Relaxed structures: amorphous SiO2/HfO2 with an oxide layer of 75% Yb and 25% Nb

Each slab has the added oxide between SiO2 below and HfO2 above. Learned potentials melted, quenched and relaxed it. DFT then relaxed only its middle, for up to 12 steps.

A slab (Hf24Nb2O110Si24Yb6), relaxed in r2SCAN:
166
Lattice="10.5 0 0 0 10.5 0 0 0 29" pbc="T T F"
O 3.533 9.895 5.107
O 1.272 0.677 5.196
O 3.287 2.171 5.163
O 3.229 7.18 5.457
O 9.991 2.781 5.55
Si 2.821 0.724 5.71
O 2.45 4.68 5.674
O 9.232 0.253 5.899
O 5.011 3.895 5.851
Si 0.002 1.269 5.957
O 7.404 2.807 6.007
Si 3.462 3.5 6.07
Si 3.416 8.642 6.138
Si 2.376 6.126 6.368
Si 8.826 3.444 6.478
O 0.836 6.633 6.53
O 8.62 5.064 6.577
Si 6.089 3.212 6.854
O 1.993 8.897 6.934
O 7.237 9.408 7.025
O 4.726 8.61 7.071
Si 8.752 9.887 7.199
O 3.221 0.674 7.317
O 6.768 6.92 7.271
O 9.786 8.64 7.371
O 0.48 1.343 7.517
Si 0.744 7.982 7.46
O 5.498 1.942 7.677
O 3.233 3.182 7.669
Si 7.53 5.58 7.693
Si 6.188 8.374 7.689
O 6.457 4.384 7.906
O 3.021 6.167 7.883
O 9.069 2.975 8.02
Si 3.953 1.817 8.218
O 8.807 0.345 8.518
Si 9.789 1.639 8.577
O 1.071 7.497 8.992
O 8.27 5.902 9.156
O 5.988 8.956 9.169
Si 2.387 6.599 9.358
O 3.898 1.342 9.719
O 10.45 1.826 10.016
O 3.548 7.493 10.036
O 1.976 5.495 10.496
Si 8.018 6.341 10.7
Si 6.444 9.11 10.692
O 7.482 7.883 10.787
O 7.085 0.055 11.108
O 3.124 3.292 11.14
Si 3.962 1.909 11.233
O 6.971 5.259 11.363
O 5.574 2.257 11.464
O 8.402 2.365 11.495
Si 10.077 2.352 11.49
Si 2.007 4.336 11.644
Si 4.056 7.654 11.555
O 5.146 8.856 11.63
O 0.479 3.701 11.722
Si 6.986 1.544 11.793
O 9.165 6.515 11.866
O 4.722 6.268 12.057
O 3.291 0.902 12.256
O 2.789 7.901 12.531
O 0.017 1.317 12.658
Si 6.099 5.706 12.677
O 2.52 4.707 13.176
Si 8.549 7.299 13.201
O 8.804 8.87 13.34
O 7.04 1.377 13.422
O 6.945 6.936 13.361
Yb 8.973 0.343 13.826
Yb 2.001 1.084 13.87
O 5.829 4.659 13.887
O 3.866 2.585 14.371
Nb 2.673 7.765 14.448
O 9.152 6.548 14.494
O 1.868 9.517 14.459
Si 2.843 3.859 14.58
O 1.434 3.063 14.846
Yb 5.97 2.64 14.851
O 4.434 7.417 14.87
O 1.421 6.436 14.988
O 0.099 0.544 15.133
O 8.413 1.522 15.724
O 3.445 4.712 15.862
Yb 5.395 5.818 15.88
Hf 10.255 6.321 15.986
Yb 10.452 2.48 16.24
O 9.521 4.461 16.214
O 6.644 4.098 16.388
Hf 0.896 9.751 16.42
O 2.462 8.355 16.464
O 2.133 0.827 16.68
O 6.052 1.439 16.721
O 9.847 8.238 16.692
Nb 7.703 1.094 17.443
O 7.035 6.544 17.504
Hf 8.047 4.59 17.668
O 9.951 0.16 17.776
O 1.067 3.23 17.863
O 4.397 6.352 17.914
O 7.321 9.708 17.922
O 8.809 2.711 18.105
O 9.466 6.153 18.083
Yb 2.785 4.561 18.238
Hf 8.33 7.961 18.186
O 4.356 9.817 18.185
O 3.961 2.717 18.262
Hf 3.148 8.028 18.257
Hf 2.992 0.926 18.433
O 1.724 6.589 18.464
O 1.751 9.462 18.67
O 6.63 4.471 19.244
O 6.662 1.261 19.334
Hf 0.067 2.891 19.589
Hf 5.396 2.854 19.644
Hf 5.612 6.291 19.551
Hf 5.764 9.876 19.577
Hf 0.116 10.176 19.614
O 1.447 1.277 19.691
Hf 0.232 6.081 19.702
O 6.8 8 19.693
O 9.66 8.189 19.844
O 1.397 4.499 19.955
O 4.296 1.012 20.147
O 9.367 4.57 20.086
O 4.242 4.671 20.069
O 4.221 7.986 20.065
O 9.426 1.175 20.19
O 0.132 2.85 21.735
O 5.379 2.856 21.718
O 0.131 6.353 21.735
O 5.38 6.357 21.714
O 0.13 9.849 21.732
O 5.378 9.858 21.718
O 2.854 2.856 21.916
O 8.105 2.859 21.923
O 2.851 6.356 21.912
O 8.107 6.36 21.924
O 2.851 9.853 21.913
O 8.104 9.862 21.925
Hf 3.971 1.105 22.199
Hf 9.222 1.109 22.219
Hf 3.97 4.608 22.199
Hf 9.222 4.608 22.219
Hf 3.97 8.105 22.197
Hf 9.222 8.111 22.217
Hf 1.391 2.852 23.314
Hf 6.632 2.859 23.306
Hf 1.39 6.353 23.314
Hf 6.632 6.36 23.303
Hf 1.389 9.851 23.312
Hf 6.63 9.861 23.306
O 0.099 1.102 23.687
O 2.541 1.102 23.731
O 5.34 1.112 23.675
O 7.782 1.112 23.741
O 0.094 4.601 23.692
O 2.537 4.607 23.731
O 5.339 4.613 23.673
O 7.779 4.61 23.736
O 0.094 8.109 23.691
O 2.538 8.1 23.731
O 5.339 8.11 23.671
O 7.779 8.112 23.737

A slab (Hf24Nb2O110Si24Yb6), relaxed in r2SCAN:
166
Lattice="10.5 0 0 0 10.5 0 0 0 29" pbc="T T F"
O 6.418 1.572 5.213
O 6.151 4.342 5.238
O 4.098 6.416 5.214
O 1.29 6.825 5.258
O 8.534 3.008 5.385
O 9.166 7.465 5.358
O 7.341 9.453 5.519
O 0.769 2.7 5.784
Si 6.956 3.012 5.782
O 10.021 4.987 5.847
Si 5.498 5.743 5.846
O 6.619 6.899 5.79
O 4.811 10.078 5.778
Si 6.309 0.128 5.972
Si 10.364 6.546 5.988
Si 2.75 7.057 5.953
Si 7.791 7.989 6.072
O 2.642 0.963 6.242
Si 9.867 3.431 6.193
O 2.774 8.665 6.184
Si 3.431 10.082 6.606
Si 2.055 2.389 6.741
O 3.116 3.634 6.761
O 2.64 6.227 7.346
O 6.863 2.955 7.415
O 5.06 5.32 7.352
O 6.517 0.387 7.557
O 10.346 6.828 7.599
Si 3.524 4.917 7.705
O 8.091 8.083 7.68
O 9.66 3.035 7.768
O 3.594 10.123 8.213
O 1.585 2.335 8.299
Si 6.589 1.735 8.442
Si 9.029 7.041 8.519
O 8.13 5.674 8.693
Si 0.193 2.875 9.007
O 3.35 4.355 9.158
O 5.373 2.533 9.29
O 7.624 1.206 9.58
Si 4.009 9.404 9.607
O 10.406 4.364 9.701
O 4.668 7.889 9.741
O 9.539 7.702 9.921
Si 4.631 3.807 10.002
Si 8.82 4.794 10.015
O 10.117 1.818 10.104
O 5.401 5.289 10.21
O 5.136 10.316 10.342
O 8.08 3.461 10.549
O 2.636 9.515 10.459
Si 8.577 1.899 10.691
Si 4.578 6.584 10.744
O 2.963 6.443 10.956
O 8.791 5.752 11.343
O 3.925 3.482 11.366
Si 9.563 7.167 11.475
Si 5.29 0.204 11.893
O 0.576 6.84 12.012
Si 2.431 9.842 12.033
O 8.527 1.208 12.171
O 5.732 1.726 12.204
O 5.103 6.773 12.342
Si 2.147 6.917 12.266
O 1.071 10.484 12.408
O 3.722 0.253 12.524
O 8.934 8.234 12.498
O 2.579 8.407 12.758
O 6.295 9.818 12.803
Yb 3.952 2.665 13.11
Yb 9.681 10.129 13.08
O 1.834 2.724 13.456
O 2.76 6.032 13.508
Si 4.402 6.063 13.672
Yb 6.959 1.271 13.993
O 4.817 4.538 14.03
Yb 6.666 8.423 14.402
O 7.582 3.046 14.721
O 4.935 1.971 14.92
O 4.907 7.02 14.905
O 0.372 8.894 14.855
O 10.113 1.517 14.963
O 10.431 4.29 14.999
O 8.419 10.216 14.978
Nb 1.193 2.838 15.128
O 5.733 10.042 15.36
O 8.037 7.182 15.566
O 2.273 0.872 15.741
Yb 5.475 3.795 15.937
Si 9.209 0.668 16.045
O 3.18 8.96 16.078
Hf 4.353 0.523 16.237
O 2.759 3.459 16.151
Hf 8.85 3.67 16.164
Yb 10.079 7.11 16.226
Nb 1.413 9.673 16.159
O 7.26 4.734 16.635
O 8.152 1.649 16.843
Hf 3.668 7.112 16.909
O 2.161 5.882 17.054
O 10.3 0.186 17.165
O 0.271 2.871 17.206
Hf 7.173 6.737 17.323
O 9.707 5.384 17.382
O 5.088 5.641 17.401
O 5.713 8.18 17.429
O 5.389 2.002 17.534
O 0.813 8.418 17.522
Hf 1.942 4.051 17.945
O 8.708 7.961 17.953
O 3.918 0.021 18.208
O 2.187 1.997 18.696
O 3.382 7.786 18.707
Hf 7.312 1.679 18.84
Hf 0.015 1.744 18.992
O 8.742 3.094 19.019
O 3.695 3.977 18.959
O 7.491 5.569 19.015
Hf 4.902 8.886 19.149
O 8.728 0.386 19.184
Hf 4.126 1.868 19.204
Hf 10.037 8.853 19.158
Hf 9.41 5.147 19.328
Hf 5.362 5.171 19.34
O 5.897 0.293 19.723
O 6.019 3.274 19.748
O 0.599 3.793 19.654
O 0.052 6.972 19.738
O 5.762 7.11 19.825
O 0.7 10.462 19.752
O 4.595 1.801 21.367
O 9.845 1.801 21.37
O 4.595 5.303 21.367
O 9.845 5.302 21.369
O 4.596 8.801 21.367
O 9.845 8.799 21.369
O 1.872 1.798 21.569
O 7.124 1.8 21.565
O 1.873 5.298 21.567
O 7.124 5.299 21.564
O 1.874 8.798 21.566
O 7.123 8.8 21.564
Hf 6.011 7.05 21.849
Hf 0.762 0.046 21.854
Hf 6.012 0.051 21.851
Hf 0.761 3.547 21.855
Hf 6.012 3.551 21.85
Hf 0.761 7.047 21.855
Hf 3.348 1.797 22.954
Hf 8.598 1.799 22.955
Hf 3.349 5.297 22.954
Hf 8.598 5.299 22.954
Hf 3.35 8.796 22.953
Hf 8.597 8.799 22.953
O 4.646 0.049 23.323
O 9.894 0.048 23.327
O 4.644 3.55 23.322
O 9.893 3.551 23.328
O 9.894 7.05 23.329
O 4.645 7.05 23.325
O 2.204 0.046 23.38
O 7.452 0.05 23.376
O 2.203 3.548 23.382
O 7.453 3.551 23.378
O 2.205 7.047 23.379
O 7.453 7.05 23.376

A slab (Hf24Nb2O110Si24Yb6), relaxed in r2SCAN:
166
Lattice="10.5 0 0 0 10.5 0 0 0 29" pbc="T T F"
O 2.559 4.74 5.24
O 5.259 4.156 5.31
O 4.433 6.752 5.254
O 10.474 4.151 5.577
Si 4.066 5.213 5.688
O 2.59 8.597 5.687
O 5.955 1.586 5.795
O 5.133 9.379 5.75
O 7.864 3.404 5.988
O 10.284 9.016 5.965
Si 4.122 8.143 6.093
Si 6.244 3.152 6.175
Si 1.242 4.993 6.192
O 0.971 6.608 6.223
O 7.634 10.082 6.251
Si 6.064 0.06 6.409
Si 1.165 8.214 6.395
Si 9.262 3.897 6.652
Si 8.955 9.348 6.891
O 3.843 5.244 7.287
O 9.126 5.378 7.294
O 8.441 7.936 7.465
O 5.896 3.523 7.72
O 1.379 4.453 7.744
O 4.256 7.725 7.691
O 5.434 0.229 7.908
O 9.848 2.943 7.867
O 1.408 8.662 7.928
O 6.817 6.023 8.068
Si 8.358 6.497 8.144
O 9.446 10.3 8.105
Si 3.867 6.323 8.481
Si 0.545 3.571 8.841
Si 6.134 4.733 8.782
Si 5.651 0.994 9.3
O 7.266 1.232 9.267
O 2.531 6.662 9.269
Si 1.907 8.165 9.38
Si 8.525 0.175 9.506
O 4.508 2.192 9.504
O 1.715 2.62 9.474
O 4.866 5.487 9.492
O 7.302 4.161 9.773
O 8.718 6.341 9.765
O 10.174 4.243 10.019
O 2.991 9.181 9.982
O 8.058 9.241 9.992
Si 3.089 2.38 10.34
Si 8.669 4.753 10.436
O 0.771 7.891 10.509
O 5.264 10.461 10.479
O 9.216 0.93 10.843
Si 3.781 10.124 11.026
O 2.918 0.992 11.178
O 3.263 3.629 11.352
Yb 8.364 7.888 11.48
O 8.554 4.685 11.998
Si 1.008 7.191 11.986
O 1.853 5.779 12.057
O 6.517 8.142 12.243
Si 8.983 0.621 12.442
O 10.017 6.823 12.44
O 4.046 9.423 12.441
Si 2.535 4.35 12.608
O 9.291 9.508 12.645
O 1.598 8.324 12.972
O 7.485 0.929 13.085
O 1.292 3.424 13.134
Si 5.274 8.547 13.107
O 10.127 1.176 13.448
Yb 10.085 4.91 13.429
O 4.54 7.223 13.649
O 3.515 4.678 13.845
Hf 0.411 9.592 13.98
O 1.858 0.389 14.346
Si 6.449 0.737 14.335
O 5.697 9.717 14.252
O 5.194 1.748 14.479
O 1.2 6.275 14.699
Nb 3.039 6.811 14.797
O 8.808 5.598 14.873
Nb 0.977 2.238 15.002
Yb 3.732 0.102 15.227
O 9.974 8.731 15.429
O 0.282 3.921 15.489
O 2.999 8.513 15.487
Yb 4.542 3.717 15.554
O 6.345 4.671 15.64
O 7.021 7.323 15.647
O 7.137 0.571 15.805
Si 7.477 5.789 15.814
O 2.728 2.159 15.981
O 10.338 1.277 16.107
Yb 8.064 9.009 16.205
O 3.56 5.735 16.308
Yb 10.412 6.014 16.393
O 4.634 0.484 17.157
O 8.333 5.615 17.274
Hf 6.546 1.142 17.828
O 8.164 2.481 17.797
O 4.88 2.935 17.793
O 1.455 0.128 17.878
O 8.398 0.056 17.936
O 1.209 5.332 17.931
O 1.464 7.854 17.869
O 4.634 7.664 17.995
O 8.302 8.044 18.043
Hf 10.19 1.132 18.148
Hf 2.965 6.553 18.144
Hf 3.054 1.385 18.184
O 1.271 2.61 18.249
Hf 8.201 6.332 19.18
O 6.362 10.095 19.16
Hf 1.497 9.129 19.33
Hf 1.136 4.137 19.449
O 3.221 4.903 19.361
O 3.317 10.125 19.364
Hf 8.211 3.331 19.511
O 6.722 4.787 19.455
O 9.645 4.777 19.478
Hf 4.853 8.783 19.515
Hf 4.892 3.782 19.605
Hf 8.335 9.274 19.589
O 10.197 10.047 19.557
O 6.461 2.213 19.866
O 9.909 2.229 19.921
O 3.305 2.352 19.919
O 9.703 7.499 19.982
O 2.997 7.639 19.97
O 6.693 7.619 19.985
O 1.282 0.594 21.54
O 4.78 0.595 21.54
O 8.284 0.594 21.54
O 1.28 5.845 21.538
O 4.782 5.846 21.539
O 8.283 5.845 21.537
O 1.282 3.12 21.732
O 4.782 3.12 21.734
O 8.279 3.12 21.732
O 1.281 8.372 21.73
O 4.782 8.371 21.733
O 8.281 8.371 21.732
Hf 3.031 2.005 22.023
Hf 6.53 2.006 22.023
Hf 10.03 2.005 22.022
Hf 3.031 7.256 22.021
Hf 6.531 7.256 22.021
Hf 10.03 7.255 22.02
Hf 1.282 4.591 23.121
Hf 4.782 4.592 23.122
Hf 8.281 4.592 23.122
Hf 1.282 9.841 23.122
Hf 4.782 9.842 23.123
Hf 8.283 9.841 23.123
O 3.031 0.635 23.498
O 6.531 0.634 23.497
O 10.032 0.636 23.497
O 3.031 3.444 23.548
O 10.031 3.444 23.545
O 3.03 5.886 23.495
O 6.533 5.885 23.495
O 10.03 5.886 23.495
O 3.03 8.694 23.547
O 6.532 8.693 23.549
O 10.032 8.693 23.546
O 6.531 3.443 23.55

A slab (Hf24Nb2O110Si24Yb6), relaxed in r2SCAN:
166
Lattice="10.5 0 0 0 10.5 0 0 0 29" pbc="T T F"
O 8.712 0.802 5.24
O 3.571 0.845 5.407
O 0.924 1.578 5.355
O 3.072 6.178 5.396
O 9.361 3.34 5.482
O 2.744 3.464 5.496
O 6.132 10.405 5.638
O 8.337 8.736 5.682
Si 9.87 1.815 5.82
O 0.664 5.128 5.803
Si 2.43 1.911 5.924
O 8.807 6.131 5.892
O 4.128 8.732 5.866
Si 2.249 4.91 6.044
Si 7.721 10.218 5.984
Si 9.651 4.77 6.226
Si 4.583 10.281 6.165
Si 3.612 7.319 6.452
Si 8.448 7.494 6.722
O 4.711 6.505 7.331
O 9.931 1.533 7.424
O 7.008 7.413 7.416
O 2.352 7.602 7.462
O 2.51 1.845 7.551
O 7.852 10.403 7.596
O 2.392 4.998 7.669
O 4.439 0.126 7.768
O 9.295 4.494 7.799
O 9.434 7.773 8
O 7.606 2.42 8.092
O 6.715 4.896 8.18
Si 6.062 6.389 8.191
Si 8.604 1.15 8.277
Si 2.115 6.365 8.501
Si 3.667 1.329 8.57
Si 7.96 3.932 8.551
O 4.771 2.489 8.946
O 0.697 6.55 9.193
Si 9.979 7.559 9.48
O 3.003 0.43 9.741
O 5.761 6.777 9.69
O 9.013 0.83 9.78
O 3.05 6.548 9.85
O 8.395 4.073 10.143
O 10.27 9.011 10.142
O 9.1 6.597 10.458
Si 4.796 2.537 10.645
Si 9.984 10.487 10.777
Si 9.368 5.08 10.985
O 0.83 0.859 11.089
O 5.234 4.021 11.109
Si 2.464 0.923 11.182
O 5.739 1.39 11.212
O 0.399 4.537 11.175
Si 6.019 7.285 11.177
O 6.889 8.584 11.184
O 3.236 2.367 11.251
Si 2.995 7.019 11.384
O 1.939 8.164 11.849
O 4.494 7.477 11.877
O 6.541 6.038 12.093
Yb 6.892 10.412 12.104
O 9.098 10.456 12.117
O 2.64 5.781 12.396
O 2.884 10.472 12.413
Si 5.859 4.605 12.475
O 9.084 5.154 12.624
O 7.034 3.581 12.996
Nb 1.181 4.762 13.008
Si 2.079 9.229 13.119
Si 8.455 4.001 13.58
O 5.679 9.391 13.612
O 9.593 2.859 13.729
O 1.937 3.32 13.744
O 4.861 4.829 13.703
O 0.753 9.748 13.848
O 7.5 0.688 14.141
Yb 9.685 0.668 14.069
O 2.928 8.453 14.299
Yb 4.839 7.163 14.36
O 0.696 5.505 14.765
O 6.867 6.855 14.916
O 3.858 0.469 15.048
Nb 5.862 0.119 15.071
O 8.409 4.604 15.114
Yb 4.122 3.769 15.501
O 3.501 5.868 15.637
Yb 0.012 3.536 15.685
Si 7.296 5.638 15.814
O 0.154 1.456 15.854
O 5.581 2.015 15.902
O 4.953 8.681 16.056
Hf 3.132 9.534 16.072
O 5.988 4.744 16.232
O 1.976 3.827 16.572
Hf 1.826 5.852 16.634
O 6.765 10.31 16.734
O 7.821 5.935 17.329
O 2.535 7.724 17.302
O 1.821 10.37 17.503
O 10.441 6.71 17.615
O 9.884 3.2 17.689
Hf 0.341 1.374 17.835
O 4.457 3.421 17.79
O 9.71 10.233 17.81
O 4.317 10.422 17.758
Hf 5.717 1.612 17.88
Hf 5.84 8.873 17.994
O 5.157 6.885 18.126
Yb 0.68 8.607 18.137
Hf 5.998 4.976 18.282
O 7.024 3.037 18.393
O 2.366 5.389 18.668
O 7.603 8.307 18.747
Hf 8.873 6.643 19.037
O 6.693 0.246 19.073
O 1.936 1.839 19.136
Hf 3.442 7.057 19.245
Hf 3.103 0.027 19.347
Hf 3.138 3.531 19.256
Hf 8.746 3.497 19.328
Hf 8.493 10.094 19.369
O 7.474 5.204 19.619
O 2.174 8.701 19.64
O 9.588 1.551 19.69
O 4.466 1.682 19.714
O 4.675 8.789 19.732
O 4.573 5.043 19.816
O 9.969 5.062 19.794
O 9.84 8.486 19.808
O 3.417 3.358 21.399
O 8.672 3.376 21.399
O 3.423 6.847 21.405
O 8.675 6.876 21.398
O 3.416 10.37 21.409
O 8.669 10.365 21.407
O 0.694 3.369 21.601
O 5.946 3.367 21.587
O 0.702 6.87 21.598
O 5.948 6.863 21.588
O 0.695 10.366 21.613
O 5.941 10.368 21.603
Hf 4.825 1.619 21.889
Hf 10.082 1.619 21.892
Hf 4.826 5.114 21.883
Hf 10.082 5.122 21.884
Hf 4.833 8.613 21.887
Hf 10.082 8.617 21.896
Hf 2.166 3.365 22.988
Hf 7.41 3.371 22.979
Hf 2.165 6.861 22.99
Hf 7.416 6.867 22.979
Hf 2.167 10.365 22.997
Hf 7.413 10.369 22.987
O 1.015 1.62 23.422
O 3.456 1.618 23.365
O 6.263 1.624 23.412
O 8.702 1.625 23.353
O 1.012 5.119 23.417
O 3.455 5.105 23.359
O 6.261 5.118 23.409
O 8.702 5.126 23.35
O 1.017 8.611 23.427
O 3.458 8.609 23.353
O 6.266 8.615 23.411
O 8.705 8.618 23.363

A slab (Hf24Nb2O110Si24Yb6), relaxed in r2SCAN:
166
Lattice="10.5 0 0 0 10.5 0 0 0 29" pbc="T T F"
O 4.519 5.859 5.075
O 6.736 7.377 5.214
O 4.384 8.617 5.177
O 4.951 3.143 5.41
O 5.227 0.574 5.612
O 8.844 5.83 5.552
Si 5.155 7.275 5.598
O 8.979 3.137 5.751
O 2.621 10.382 5.864
O 0.638 4.596 6.008
Si 4.517 4.554 6.066
Si 8.043 7.101 6.149
Si 4.161 9.939 6.083
O 9.036 8.365 6.211
O 8.569 0.456 6.257
O 1.422 2.11 6.319
Si 9.541 4.578 6.268
Si 5.426 1.963 6.426
Si 8.461 1.982 6.773
O 3.075 4.313 6.759
Si 1.598 0.597 6.899
Si 1.624 3.633 6.873
O 6.899 2.22 6.992
Si 9.264 9.726 7.047
O 0.322 10.137 7.092
O 5.689 4.797 7.173
O 5.017 7.252 7.224
O 7.51 6.721 7.646
O 4.37 9.854 7.723
O 4.508 1.939 7.78
O 9.303 4.631 7.901
Si 6.006 6.187 7.945
O 9.339 2.092 8.154
O 2.257 0.732 8.378
O 1.1 3.578 8.426
O 8.564 9.489 8.515
Si 3.866 0.668 8.564
Si 10.008 3.449 8.786
O 0.401 8.252 9.167
O 5.534 6.217 9.469
Si 9.316 8.435 9.612
O 2.933 7.321 9.655
O 8.86 6.859 9.864
O 4.331 0.602 10.101
Si 1.419 7.474 10.197
O 9.606 4.059 10.254
Si 4.229 6.598 10.37
O 0.756 6.014 10.524
Si 9.676 5.664 10.66
O 3.737 5.27 11.084
O 9.303 9.096 11.106
O 4.802 7.678 11.469
Si 4.492 1.112 11.622
O 1.307 8.29 11.603
O 0.666 0.334 11.845
O 5.993 1.652 11.949
O 3.367 2.265 11.953
Si 0.129 9.36 12.026
O 9.172 5.807 12.206
O 4.051 10.488 12.732
Yb 3.331 4.289 12.794
O 6.536 6.136 12.76
Si 5.254 7.15 12.921
O 7.796 3.79 13.007
Yb 2.033 1.056 13.142
Si 7.935 5.404 13.164
O 0.979 2.859 13.545
Nb 6.5 2.528 13.616
O 10.345 9.107 13.643
O 4.047 6.36 13.684
O 5.061 3.552 13.836
O 5.701 8.329 13.969
O 2.375 9.317 14.397
O 5.999 0.733 14.531
O 2.359 4.619 14.721
O 8.161 5.834 14.726
Hf 4.404 9.822 14.676
Si 1.064 3.666 14.913
Si 0.875 8.911 14.893
O 3.221 1.222 15.11
O 0.82 7.29 15.308
O 7.332 2.635 15.502
Yb 2.95 6.469 15.587
O 10.489 4.613 15.662
Yb 6.154 6.913 15.865
Hf 9.599 6.46 16.047
O 4.699 5.321 16.097
O 4.298 8.175 16.092
O 1.297 2.583 16.187
O 0.497 9.691 16.238
O 8.069 10.377 16.236
O 8.067 7.723 16.311
Nb 6.695 1.066 16.394
Si 2.607 1.642 16.516
O 4.972 0.025 16.625
O 2.352 0.434 17.595
O 3.299 2.666 17.64
O 2.623 5.417 17.662
Hf 4.554 4.405 17.788
O 6.425 5.431 17.826
O 9.506 5.411 17.785
Hf 8.108 9.055 17.841
O 6.086 2.688 17.86
Yb 0.794 4.108 17.932
O 9.962 7.857 17.868
O 6.152 8.058 17.914
O 9.657 2.7 18.019
O 2.6 8.195 18.071
Hf 4.427 9.133 18.055
Hf 0.871 9.405 18.238
Yb 7.935 3.967 18.304
O 6.851 0.159 18.413
O 9.513 10.295 18.622
O 4.364 0.257 19.384
O 4.452 5.579 19.448
Hf 2.62 6.655 19.439
Hf 2.769 1.518 19.481
Hf 9.896 1.505 19.536
Hf 9.706 6.632 19.522
Hf 6.277 6.665 19.485
Hf 6.011 1.535 19.557
O 0.915 5.541 19.6
O 1.144 0.3 19.739
O 1.085 2.811 19.821
O 7.985 8.068 19.8
O 7.976 5.486 19.863
O 4.494 8.051 19.901
O 7.914 2.478 19.963
O 4.418 2.792 19.996
O 0.91 8.055 19.963
O 2.718 1.622 21.604
O 6.21 1.62 21.605
O 9.705 1.62 21.606
O 2.714 6.878 21.579
O 6.208 6.874 21.583
O 9.706 6.875 21.58
O 2.715 4.149 21.789
O 6.21 4.146 21.799
O 9.711 4.146 21.794
O 2.717 9.405 21.777
O 6.219 9.403 21.78
O 9.714 9.404 21.778
Hf 0.963 3.034 22.087
Hf 4.462 3.031 22.091
Hf 7.96 3.032 22.092
Hf 0.965 8.289 22.057
Hf 4.466 8.286 22.059
Hf 7.965 8.285 22.061
Hf 2.718 0.364 23.181
Hf 6.217 0.364 23.184
Hf 9.715 0.364 23.183
Hf 2.714 5.627 23.168
Hf 6.21 5.627 23.175
Hf 9.712 5.626 23.17
O 0.961 6.918 23.529
O 4.46 6.918 23.536
O 7.959 6.919 23.538
O 0.964 1.66 23.556
O 4.464 1.659 23.566
O 7.959 1.661 23.567
O 0.964 4.479 23.604
O 4.459 4.476 23.611
O 7.962 4.479 23.61
O 0.966 9.716 23.595
O 4.468 9.715 23.595
O 7.969 9.716 23.601
